Relaxed surfaces of Ba9Nb10O30 (P-1)

Miller indices refer to the conventional cell with roughly a = 9.2 Å, b = 9.2 Å, c = 9.2 Å, alpha = 101.5°, beta = 113.5°, gamma = 90.0°. A slab's termination, or an adsorbate's site, needn't be the most stable one. Unless it was free, the lattice is the bulk crystal's, which may come from another functional.

A (001) slab (Ba9Nb10O30), relaxed in RPBE with the first 25 atoms held:
49
Lattice="9.2378 0 0 0.0055 9.2388 0 0 0 22.0423" pbc="T T F"
Nb 6.433 0.938 9.938
Nb 4.601 4.587 9.947
Nb 2.791 8.342 9.949
O 1.822 0.909 9.999
O 8.313 1.847 9.969
Nb 0.956 2.759 9.951
O 5.566 2.784 9.994
O 2.757 3.72 9.999
O 9.239 4.621 9.97
O 6.472 5.544 9.97
O 3.697 6.467 9.971
Nb 8.32 6.467 9.973
O 0.923 7.39 9.969
O 7.395 8.313 9.969
O 4.639 9.212 9.996
Ba 9.235 0.011 12.041
O 6.461 0.926 12.041
Ba 3.69 1.842 11.991
O 0.928 2.773 12.041
Ba 7.391 3.695 12.04
O 4.616 4.617 12.04
O 8.321 6.464 12.039
Ba 5.546 7.379 12.04
O 2.775 8.314 12.04
Ba 1.854 5.548 12.089
Ba 0.112 0.055 7.974
O 6.641 0.875 8.007
O 0.747 2.818 8.013
Ba 7.287 3.651 7.976
O 4.669 4.798 8.012
Ba 1.898 5.437 7.98
O 8.315 6.463 7.986
Ba 5.496 7.492 7.973
O 2.726 8.137 8.012
Nb 6.462 0.921 14.006
Nb 0.926 2.771 14.011
Nb 4.624 4.613 14.01
Nb 8.315 6.468 14.016
Nb 2.775 8.32 14.01
O 4.621 0.003 14.076
O 1.85 0.919 14.077
O 8.313 1.846 14.081
O 5.541 2.775 14.077
O 2.768 3.691 14.08
O 9.238 4.62 14.086
O 6.469 5.542 14.08
O 3.699 6.466 14.085
O 0.927 7.392 14.085
O 7.392 8.314 14.079

A (001) slab (Ba9Nb10O30), relaxed in RPBE with the first 25 atoms held:
49
Lattice="9.2378 0 0 0.0055 9.2388 0 0 0 22.0423" pbc="T T F"
O 4.621 0.003 6.716
O 1.85 0.919 6.715
O 8.313 1.846 6.711
O 5.541 2.775 6.716
O 2.768 3.691 6.712
O 9.238 4.62 6.707
O 6.469 5.542 6.712
O 3.699 6.466 6.707
O 0.927 7.392 6.708
O 7.392 8.314 6.713
Nb 6.462 0.921 6.786
Nb 0.926 2.771 6.781
Nb 4.624 4.613 6.782
Nb 8.315 6.468 6.777
Nb 2.775 8.32 6.782
Ba 1.854 5.548 8.703
Ba 9.235 0.011 8.752
O 6.461 0.926 8.751
Ba 3.69 1.842 8.801
O 0.928 2.773 8.751
Ba 7.391 3.695 8.752
O 4.616 4.617 8.753
O 8.321 6.464 8.753
Ba 5.546 7.379 8.753
O 2.775 8.314 8.752
O 8.312 1.849 10.77
O 9.239 4.632 10.84
O 6.481 5.544 10.838
O 3.696 6.465 10.77
O 0.914 7.389 10.84
O 7.396 8.302 10.837
O 1.807 0.896 10.879
Nb 6.46 0.934 10.92
Nb 0.93 2.764 10.918
O 5.581 2.797 10.881
O 2.745 3.734 10.881
Nb 4.606 4.614 10.918
Nb 8.32 6.466 10.911
Nb 2.784 8.316 10.918
O 4.651 9.197 10.88
O 6.709 0.883 12.842
O 0.679 2.81 12.841
O 4.661 4.863 12.841
O 2.735 8.071 12.842
Ba 0.127 0.055 12.876
Ba 7.265 3.645 12.875
Ba 1.9 5.42 12.871
O 8.315 6.466 12.868
Ba 5.494 7.514 12.876

A (001) slab with C added as an adsorbate (Ba9CNb10O30), relaxed in RPBE with the first 24 atoms held:
50
Lattice="9.2378 0 0 0.0055 9.2388 0 0 0 22.0423" pbc="T T F"
Ba 0.112 0.055 6.724
Ba 7.287 3.651 6.726
Ba 1.898 5.437 6.73
O 8.315 6.463 6.736
Ba 5.496 7.492 6.723
O 6.641 0.875 6.757
O 0.747 2.818 6.763
O 4.669 4.798 6.762
O 2.726 8.137 6.762
O 1.822 0.909 8.749
Nb 6.433 0.938 8.688
O 8.313 1.847 8.719
Nb 0.956 2.759 8.701
O 5.566 2.784 8.744
O 2.757 3.72 8.749
Nb 4.601 4.587 8.697
O 9.239 4.621 8.72
O 6.472 5.544 8.72
O 3.697 6.467 8.721
Nb 8.32 6.467 8.723
O 0.923 7.39 8.719
Nb 2.791 8.342 8.699
O 7.395 8.313 8.719
O 4.639 9.212 8.746
O 6.479 0.924 10.831
Ba 3.712 1.801 10.768
O 0.877 2.745 10.828
O 4.673 4.639 10.829
Ba 1.837 5.604 10.82
O 8.3 6.467 10.835
O 2.779 8.318 10.804
Ba 9.23 0.026 10.901
Ba 7.397 3.691 10.904
Ba 5.541 7.364 10.902
O 2.775 3.686 12.489
O 4.635 0.01 12.842
Nb 6.415 0.911 12.799
Nb 8.364 6.482 12.811
O 0.911 7.386 12.848
Nb 2.772 8.32 12.788
O 1.861 0.89 12.869
Nb 0.854 2.745 12.889
O 5.556 2.748 12.872
Nb 4.693 4.645 12.887
O 9.227 4.645 12.878
O 3.683 6.495 12.872
O 7.393 8.314 12.887
O 8.328 1.857 12.976
O 6.452 5.532 12.978
C 2.772 3.682 13.825

A (001) slab with C added as an adsorbate (Ba9CNb10O30), relaxed in RPBE with the first 24 atoms held:
50
Lattice="9.2378 0 0 0.0055 9.2388 0 0 0 22.0423" pbc="T T F"
Ba 0.112 0.055 6.724
Ba 7.287 3.651 6.726
Ba 1.898 5.437 6.73
O 8.315 6.463 6.736
Ba 5.496 7.492 6.723
O 6.641 0.875 6.757
O 0.747 2.818 6.763
O 4.669 4.798 6.762
O 2.726 8.137 6.762
O 1.822 0.909 8.749
Nb 6.433 0.938 8.688
O 8.313 1.847 8.719
Nb 0.956 2.759 8.701
O 5.566 2.784 8.744
O 2.757 3.72 8.749
Nb 4.601 4.587 8.697
O 9.239 4.621 8.72
O 6.472 5.544 8.72
O 3.697 6.467 8.721
Nb 8.32 6.467 8.723
O 0.923 7.39 8.719
Nb 2.791 8.342 8.699
O 7.395 8.313 8.719
O 4.639 9.212 8.746
O 8.317 6.466 10.666
O 6.454 0.916 10.846
O 0.933 2.78 10.847
O 4.626 4.608 10.847
O 2.768 8.323 10.847
Ba 3.695 1.846 10.888
Ba 7.43 3.789 10.98
Ba 1.754 5.584 10.988
Ba 5.641 7.349 10.981
Ba 9.2 9.146 10.98
Nb 6.473 0.918 12.813
O 8.312 1.847 12.848
Nb 0.916 2.777 12.817
Nb 4.626 4.626 12.816
O 3.698 6.466 12.849
Nb 2.769 8.307 12.817
O 4.608 0.012 12.88
O 1.859 0.933 12.88
O 5.529 2.762 12.88
O 2.78 3.682 12.88
O 0.064 4.493 13.019
O 6.342 5.478 13.016
O 1.054 7.455 13.018
O 7.33 8.44 13.016
Nb 8.316 6.467 13.489
C 8.314 6.467 15.273

A (001) slab (Ba9Nb10O30), relaxed in RPBE with the first 24 atoms held:
49
Lattice="9.2378 0 0 0.0055 9.2388 0 0 0 22.0423" pbc="T T F"
Ba 0.112 0.055 6.724
Ba 7.287 3.651 6.726
Ba 1.898 5.437 6.73
O 8.315 6.463 6.736
Ba 5.496 7.492 6.723
O 6.641 0.875 6.757
O 0.747 2.818 6.763
O 4.669 4.798 6.762
O 2.726 8.137 6.762
O 1.822 0.909 8.749
Nb 6.433 0.938 8.688
O 8.313 1.847 8.719
Nb 0.956 2.759 8.701
O 5.566 2.784 8.744
O 2.757 3.72 8.749
Nb 4.601 4.587 8.697
O 9.239 4.621 8.72
O 6.472 5.544 8.72
O 3.697 6.467 8.721
Nb 8.32 6.467 8.723
O 0.923 7.39 8.719
Nb 2.791 8.342 8.699
O 7.395 8.313 8.719
O 4.639 9.212 8.746
O 6.459 0.925 10.831
O 0.931 2.772 10.834
O 4.618 4.611 10.833
O 8.318 6.466 10.834
O 2.777 8.319 10.833
Ba 9.228 0.004 10.904
Ba 3.696 1.845 10.869
Ba 7.397 3.691 10.906
Ba 1.852 5.551 10.912
Ba 5.544 7.382 10.905
Nb 6.462 0.921 12.803
Nb 0.929 2.773 12.807
Nb 4.622 4.615 12.806
Nb 8.317 6.466 12.814
Nb 2.773 8.318 12.806
O 4.62 0.001 12.879
O 1.85 0.921 12.88
O 8.312 1.846 12.882
O 5.541 2.772 12.88
O 2.77 3.692 12.881
O 9.24 4.619 12.885
O 6.469 5.542 12.884
O 3.697 6.465 12.884
O 0.926 7.392 12.884
O 7.393 8.314 12.883
